Relaxed structures: Fd-3m YNi2(100) on P63mc AlN(10-10)

3 cells of YNi2(100) on 5 of AlN(10-10), with [011] along [0001]; the film is strained by +2.9% and −1.0% in the plane and −0.8% along its normal. The learned potential PET-MAD placed the film on the substrate, for up to three pairs of terminations. DFT then relaxed up to 6 Å on each side of the interface, with the rest of the substrate held and the rest of the film rigid, and the same atoms of each slab alone.

The interface (70 Al, 70 N, 42 Ni and 21 Y atoms), relaxed in r2SCAN+rVV10:
203
Lattice="0 4.9718 0 -15.5079 0 0 0 0 43.2" pbc="T T F"
N -12.408 3.088 6.716
N -9.306 3.088 6.716
N -6.205 3.088 6.716
N -3.103 3.088 6.716
N -0.002 3.088 6.716
Al -12.409 4.838 6.912
Al -9.308 4.838 6.912
Al -6.206 4.838 6.912
Al -3.104 4.838 6.912
Al -0.003 4.838 6.912
N -13.96 0.605 7.545
N -10.858 0.605 7.545
N -7.757 0.605 7.545
N -4.655 0.605 7.545
N -1.553 0.605 7.545
Al -13.958 2.504 7.482
Al -10.856 2.504 7.482
Al -7.755 2.504 7.482
Al -4.653 2.504 7.482
Al -1.552 2.504 7.482
N -13.958 3.065 9.355
N -10.857 3.065 9.355
N -7.755 3.065 9.355
N -4.654 3.065 9.355
N -1.552 3.065 9.355
Al -13.958 4.949 9.392
Al -10.857 4.949 9.392
Al -7.755 4.949 9.392
Al -4.654 4.949 9.392
Al -1.552 4.949 9.392
N -12.408 0.586 10.242
N -9.306 0.586 10.242
N -6.205 0.586 10.242
N -3.103 0.586 10.242
N -0.002 0.586 10.242
Al -12.407 2.49 10.238
Al -9.306 2.49 10.238
Al -6.204 2.49 10.238
Al -3.103 2.49 10.238
Al -0.001 2.49 10.238
N -12.406 3.066 12.036
N -9.305 3.066 12.036
N -6.203 3.066 12.036
N -3.102 3.066 12.036
N 0 3.066 12.036
Al -12.406 4.963 12.036
Al -9.305 4.963 12.036
Al -6.203 4.963 12.036
Al -3.102 4.963 12.036
Al 0 4.963 12.036
N -13.957 0.58 12.932
N -10.855 0.58 12.932
N -7.754 0.58 12.932
N -4.652 0.58 12.932
N -1.551 0.58 12.932
Al -13.957 2.478 12.932
Al -10.855 2.478 12.932
Al -7.754 2.478 12.932
Al -4.652 2.478 12.932
Al -1.551 2.478 12.932
N -13.957 3.066 14.722
N -10.855 3.066 14.722
N -7.754 3.066 14.722
N -4.652 3.066 14.722
N -1.551 3.066 14.722
Al -13.957 4.963 14.722
Al -10.855 4.963 14.722
Al -7.754 4.963 14.722
Al -4.652 4.963 14.722
Al -1.551 4.963 14.722
N -12.406 0.58 15.618
N -9.305 0.58 15.618
N -6.203 0.58 15.618
N -3.102 0.58 15.618
N 0 0.58 15.618
Al -12.406 2.478 15.618
Al -9.305 2.478 15.618
Al -6.203 2.478 15.618
Al -3.102 2.478 15.618
Al 0 2.478 15.618
N -12.406 3.066 17.408
N -9.305 3.066 17.408
N -6.203 3.066 17.408
N -3.102 3.066 17.408
N 0 3.066 17.408
Al -12.406 4.963 17.408
Al -9.305 4.963 17.408
Al -6.203 4.963 17.408
Al -3.102 4.963 17.408
Al 0 4.963 17.408
N -13.957 0.58 18.304
N -10.855 0.58 18.304
N -7.754 0.58 18.304
N -4.652 0.58 18.304
N -1.551 0.58 18.304
Al -13.957 2.478 18.304
Al -10.855 2.478 18.304
Al -7.754 2.478 18.304
Al -4.652 2.478 18.304
Al -1.551 2.478 18.304
N -13.96 3.063 20.109
N -10.856 3.067 20.109
N -7.751 3.063 20.109
N -4.646 3.063 20.107
N -1.558 3.063 20.106
Al -13.979 4.959 20.085
Al -10.855 4.957 20.061
Al -7.732 4.959 20.085
Al -4.653 4.959 20.091
Al -1.55 4.959 20.091
N -12.405 0.589 20.929
N -9.306 0.589 20.93
N -6.193 0.573 20.993
N -3.102 0.585 20.981
N -0.01 0.572 20.993
Al -12.409 2.48 21.016
Al -9.302 2.48 21.016
Al -6.194 2.47 21.017
Al -3.102 2.483 21.035
Al -0.01 2.47 21.017
Al -12.391 4.949 22.656
Al -9.32 4.949 22.656
Al -3.102 4.959 22.735
N -12.402 3.067 22.838
N -9.31 3.067 22.838
N -6.186 3.055 22.803
N -0.018 3.055 22.803
Al -6.187 4.945 22.788
Al -0.017 4.945 22.788
N -3.102 3.066 22.858
N -13.944 0.567 23.627
N -7.768 0.567 23.628
N -10.856 0.538 23.663
N -4.652 0.549 23.743
N -1.552 0.548 23.744
Al -13.999 2.486 23.784
Al -10.856 2.466 23.846
Al -7.713 2.486 23.784
Al -4.679 2.48 23.831
Al -1.525 2.48 23.831
Y -12.611 0.13 25.381
Y -9.102 0.133 25.382
Y -3.103 0.099 25.528
Y -6.072 0.324 26.016
Y -0.134 0.324 26.017
Ni -14.396 2.767 26.209
Ni -7.322 2.767 26.21
Ni -4.351 2.7 26.287
Ni -1.858 2.699 26.287
Ni -11.997 2.644 26.435
Ni -9.722 2.647 26.435
Y -10.859 0.191 27.74
Ni -13.45 1.431 28.02
Ni -8.269 1.432 28.02
Ni -3.106 1.418 28.012
Ni -13.426 3.976 28.056
Ni -8.293 3.977 28.056
Ni -3.106 3.98 28.071
Y -5.657 2.753 28.596
Y -0.555 2.753 28.597
Y -10.86 2.691 29.16
Ni -14.791 0.242 29.738
Ni -6.928 0.242 29.737
Ni -4.416 0.253 29.779
Ni -1.796 0.253 29.779
Ni -12.252 0.232 29.929
Ni -9.467 0.232 29.929
Y -13.612 2.719 30.618
Y -8.108 2.719 30.618
Y -3.106 2.723 30.579
Ni -10.859 1.477 31.532
Ni -5.69 1.477 31.532
Ni -0.521 1.477 31.532
Ni -10.86 3.963 31.531
Ni -5.691 3.963 31.531
Ni -0.521 3.963 31.531
Y -13.443 0.236 32.44
Y -8.274 0.236 32.44
Y -3.105 0.236 32.44
Ni -14.762 2.721 33.288
Ni -12.131 2.721 33.288
Ni -9.592 2.721 33.288
Ni -6.962 2.721 33.288
Ni -4.423 2.721 33.288
Ni -1.792 2.721 33.288
Y -10.858 0.235 34.16
Y -5.689 0.235 34.16
Y -0.52 0.235 34.16
Ni -13.442 1.498 34.967
Ni -8.273 1.498 34.967
Ni -3.104 1.498 34.967
Ni -13.444 3.941 34.967
Ni -8.274 3.941 34.967
Ni -3.105 3.941 34.967
Y -10.855 2.719 36.215
Y -5.686 2.719 36.215
Y -0.516 2.719 36.215
Ni -14.77 0.232 36.508
Ni -12.114 0.233 36.508
Ni -9.6 0.232 36.508
Ni -6.945 0.233 36.508
Ni -4.431 0.232 36.508
Ni -1.776 0.233 36.508

The strained slab of Fd-3m YNi2(100) alone (42 Ni and 21 Y atoms), relaxed in r2SCAN+rVV10:
63
Lattice="0 4.9718 0 -15.5079 0 0 0 0 25.6" pbc="T T F"
Y -13.453 0.096 7.23
Y -3.116 0.096 7.23
Y -8.278 0.298 7.231
Ni -14.761 2.73 8.242
Ni -12.136 2.728 8.241
Ni -9.591 2.745 8.237
Ni -6.964 2.746 8.238
Ni -4.421 2.729 8.242
Ni -1.792 2.733 8.242
Y -10.867 0.252 9.062
Y -5.694 0.254 9.067
Y -0.528 0.252 9.063
Ni -13.449 1.453 9.848
Ni -3.108 1.459 9.85
Ni -8.279 1.471 9.857
Ni -13.448 3.998 9.868
Ni -8.279 4.012 9.852
Ni -3.11 4.002 9.867
Y -10.864 2.735 10.818
Y -5.694 2.737 10.821
Y -0.523 2.733 10.819
Ni -14.732 0.243 11.672
Ni -12.164 0.244 11.671
Ni -9.562 0.249 11.668
Ni -6.996 0.249 11.668
Ni -4.394 0.245 11.671
Ni -1.826 0.244 11.671
Y -13.448 2.727 12.513
Y -8.28 2.733 12.513
Y -3.108 2.728 12.513
Ni -10.864 1.485 13.408
Ni -5.694 1.485 13.408
Ni -0.525 1.485 13.408
Ni -10.864 3.971 13.408
Ni -5.695 3.971 13.408
Ni -0.526 3.971 13.408
Y -13.448 0.244 14.316
Y -8.278 0.244 14.316
Y -3.109 0.244 14.316
Ni -14.766 2.729 15.164
Ni -12.135 2.73 15.165
Ni -9.597 2.729 15.164
Ni -6.966 2.73 15.165
Ni -4.427 2.729 15.164
Ni -1.797 2.73 15.165
Y -10.863 0.243 16.037
Y -5.693 0.243 16.037
Y -0.524 0.243 16.037
Ni -13.447 1.507 16.843
Ni -8.277 1.507 16.843
Ni -3.108 1.507 16.843
Ni -13.448 3.949 16.844
Ni -8.279 3.949 16.844
Ni -3.109 3.949 16.844
Y -10.859 2.728 18.092
Y -5.69 2.728 18.092
Y -0.52 2.728 18.092
Ni -14.774 0.24 18.385
Ni -12.119 0.241 18.384
Ni -9.605 0.24 18.385
Ni -6.949 0.241 18.384
Ni -4.435 0.24 18.385
Ni -1.78 0.241 18.384

The interface (70 Al, 70 N, 42 Ni and 21 Y atoms), relaxed in r2SCAN+rVV10:
203
Lattice="0 4.9718 0 -15.5079 0 0 0 0 44.8" pbc="T T F"
N -12.408 3.088 7.211
N -9.306 3.088 7.211
N -6.205 3.088 7.211
N -3.103 3.088 7.211
N -0.002 3.088 7.211
Al -12.409 4.838 7.407
Al -9.308 4.838 7.407
Al -6.206 4.838 7.407
Al -3.104 4.838 7.407
Al -0.003 4.838 7.407
N -13.96 0.605 8.04
N -10.858 0.605 8.04
N -7.757 0.605 8.04
N -4.655 0.605 8.04
N -1.553 0.605 8.04
Al -13.958 2.504 7.977
Al -10.856 2.504 7.977
Al -7.755 2.504 7.977
Al -4.653 2.504 7.977
Al -1.552 2.504 7.977
N -13.958 3.065 9.85
N -10.857 3.065 9.85
N -7.755 3.065 9.85
N -4.654 3.065 9.85
N -1.552 3.065 9.85
Al -13.958 4.949 9.886
Al -10.857 4.949 9.886
Al -7.755 4.949 9.886
Al -4.654 4.949 9.886
Al -1.552 4.949 9.886
N -12.408 0.586 10.737
N -9.306 0.586 10.737
N -6.205 0.586 10.737
N -3.103 0.586 10.737
N -0.002 0.586 10.737
Al -12.407 2.49 10.733
Al -9.306 2.49 10.733
Al -6.204 2.49 10.733
Al -3.103 2.49 10.733
Al -0.001 2.49 10.733
N -12.406 3.066 12.531
N -9.305 3.066 12.531
N -6.203 3.066 12.531
N -3.102 3.066 12.531
N 0 3.066 12.531
Al -12.406 4.963 12.531
Al -9.305 4.963 12.531
Al -6.203 4.963 12.531
Al -3.102 4.963 12.531
Al 0 4.963 12.531
N -13.957 0.58 13.427
N -10.855 0.58 13.427
N -7.754 0.58 13.427
N -4.652 0.58 13.427
N -1.551 0.58 13.427
Al -13.957 2.478 13.427
Al -10.855 2.478 13.427
Al -7.754 2.478 13.427
Al -4.652 2.478 13.427
Al -1.551 2.478 13.427
N -13.957 3.066 15.217
N -10.855 3.066 15.217
N -7.754 3.066 15.217
N -4.652 3.066 15.217
N -1.551 3.066 15.217
Al -13.957 4.963 15.217
Al -10.855 4.963 15.217
Al -7.754 4.963 15.217
Al -4.652 4.963 15.217
Al -1.551 4.963 15.217
N -12.406 0.58 16.113
N -9.305 0.58 16.113
N -6.203 0.58 16.113
N -3.102 0.58 16.113
N 0 0.58 16.113
Al -12.406 2.478 16.113
Al -9.305 2.478 16.113
Al -6.203 2.478 16.113
Al -3.102 2.478 16.113
Al 0 2.478 16.113
N -12.406 3.066 17.903
N -9.305 3.066 17.903
N -6.203 3.066 17.903
N -3.102 3.066 17.903
N 0 3.066 17.903
Al -12.406 4.963 17.903
Al -9.305 4.963 17.903
Al -6.203 4.963 17.903
Al -3.102 4.963 17.903
Al 0 4.963 17.903
N -13.957 0.58 18.799
N -10.855 0.58 18.799
N -7.754 0.58 18.799
N -4.652 0.58 18.799
N -1.551 0.58 18.799
Al -13.957 2.478 18.799
Al -10.855 2.478 18.799
Al -7.754 2.478 18.799
Al -4.652 2.478 18.799
Al -1.551 2.478 18.799
N -13.943 3.068 20.584
N -10.855 3.063 20.608
N -7.768 3.068 20.584
N -4.639 3.067 20.589
N -1.564 3.067 20.589
Al -13.94 4.963 20.584
Al -10.855 4.968 20.622
Al -7.771 4.963 20.584
Al -4.63 4.965 20.591
Al -1.573 4.965 20.591
N -6.202 0.589 21.418
N 0 0.589 21.418
Al -15.506 2.474 21.441
Al -6.205 2.474 21.441
N -12.413 0.576 21.524
N -9.297 0.576 21.524
N -3.101 0.575 21.536
Al -12.408 2.473 21.505
Al -9.303 2.473 21.505
Al -3.101 2.474 21.514
N -15.502 3.082 23.212
N -6.208 3.082 23.212
Al -6.2 4.963 23.174
Al -0.003 4.964 23.174
N -12.421 3.075 23.316
N -9.289 3.075 23.316
N -3.101 3.074 23.331
Al -12.45 0.006 23.361
Al -9.26 0.006 23.361
Al -3.101 0.01 23.402
N -14.05 0.576 24.187
N -10.855 0.587 24.187
N -7.661 0.576 24.188
N -4.718 0.586 24.167
N -1.484 0.586 24.167
Al -13.988 2.446 24.156
Al -7.723 2.446 24.156
Al -10.855 2.485 24.204
Al -4.695 2.468 24.151
Al -1.508 2.468 24.151
Y -6.045 0.366 26.061
Y -0.155 0.366 26.06
Y -10.854 0.343 26.413
Ni -12.182 2.858 26.388
Ni -9.527 2.858 26.388
Ni -14.674 2.855 26.474
Ni -7.036 2.855 26.474
Ni -4.396 2.883 26.527
Ni -1.806 2.883 26.527
Ni -13.409 1.601 28.044
Ni -8.301 1.601 28.043
Ni -13.414 4.117 28.041
Ni -8.296 4.117 28.04
Ni -3.101 1.597 28.076
Ni -3.101 4.151 28.071
Y -10.855 2.843 28.746
Y -5.677 2.851 28.767
Y -0.525 2.851 28.767
Ni -14.703 0.373 29.738
Ni -12.145 0.371 29.729
Ni -9.565 0.371 29.729
Ni -7.007 0.373 29.738
Ni -4.384 0.377 29.763
Ni -1.818 0.377 29.763
Y -13.434 2.861 30.57
Y -8.275 2.861 30.57
Y -3.101 2.864 30.565
Ni -10.854 1.616 31.465
Ni -5.685 1.616 31.465
Ni -0.516 1.616 31.465
Ni -10.855 4.101 31.465
Ni -5.686 4.101 31.465
Ni -0.516 4.101 31.465
Y -13.441 0.375 32.365
Y -8.271 0.375 32.365
Y -3.102 0.375 32.365
Ni -14.734 2.861 33.216
Ni -12.152 2.861 33.218
Ni -9.565 2.861 33.216
Ni -6.982 2.861 33.218
Ni -4.396 2.861 33.216
Ni -1.813 2.861 33.218
Y -10.855 0.375 34.049
Y -5.686 0.375 34.049
Y -0.516 0.375 34.049
Ni -13.442 1.645 35.002
Ni -8.273 1.645 35.002
Ni -3.103 1.645 35.002
Ni -13.442 4.075 35.003
Ni -8.273 4.075 35.003
Ni -3.103 4.075 35.003
Y -10.855 2.861 35.82
Y -5.686 2.861 35.82
Y -0.517 2.861 35.82
Ni -14.746 0.376 36.619
Ni -12.143 0.376 36.617
Ni -9.576 0.376 36.619
Ni -6.974 0.376 36.617
Ni -4.407 0.376 36.619
Ni -1.805 0.376 36.617
Y -13.441 2.858 37.645
Y -8.272 2.858 37.645
Y -3.102 2.858 37.645

The strained slab of Fd-3m YNi2(100) alone (42 Ni and 21 Y atoms), relaxed in r2SCAN+rVV10:
63
Lattice="0 4.9718 0 -15.5079 0 0 0 0 25.6" pbc="T T F"
Ni -14.73 2.838 7.203
Ni -12.149 2.838 7.204
Ni -9.561 2.838 7.204
Ni -6.98 2.838 7.204
Ni -4.392 2.838 7.204
Ni -1.811 2.838 7.204
Y -10.855 0.353 7.454
Y -5.688 0.353 7.454
Y -0.517 0.353 7.454
Ni -13.44 1.575 8.754
Ni -8.271 1.575 8.754
Ni -3.102 1.575 8.754
Ni -13.44 4.102 8.754
Ni -8.271 4.102 8.754
Ni -3.102 4.102 8.754
Y -10.855 2.838 9.55
Y -5.685 2.838 9.55
Y -0.517 2.838 9.549
Ni -14.731 0.353 10.434
Ni -12.15 0.353 10.434
Ni -9.561 0.353 10.434
Ni -6.98 0.353 10.434
Ni -4.392 0.353 10.434
Ni -1.811 0.353 10.434
Y -13.44 2.839 11.313
Y -8.27 2.839 11.313
Y -3.101 2.839 11.313
Ni -10.855 1.595 12.198
Ni -5.686 1.595 12.198
Ni -0.516 1.595 12.198
Ni -10.856 4.081 12.197
Ni -5.686 4.081 12.197
Ni -0.517 4.081 12.197
Y -13.441 0.354 13.098
Y -8.272 0.354 13.098
Y -3.103 0.354 13.098
Ni -14.735 2.84 13.949
Ni -9.566 2.84 13.949
Ni -4.396 2.84 13.949
Ni -12.152 2.84 13.951
Ni -6.983 2.84 13.951
Ni -1.814 2.84 13.951
Y -10.855 0.355 14.782
Y -5.686 0.355 14.782
Y -0.517 0.355 14.782
Ni -13.442 1.624 15.735
Ni -8.273 1.624 15.735
Ni -3.104 1.624 15.735
Ni -13.443 4.055 15.735
Ni -8.273 4.055 15.735
Ni -3.104 4.055 15.735
Y -10.856 2.84 16.553
Y -5.687 2.84 16.553
Y -0.517 2.84 16.553
Ni -14.746 0.355 17.352
Ni -12.144 0.355 17.35
Ni -9.577 0.355 17.352
Ni -6.975 0.355 17.35
Ni -4.408 0.355 17.352
Ni -1.806 0.355 17.35
Y -13.442 2.838 18.378
Y -8.272 2.838 18.378
Y -3.103 2.838 18.378
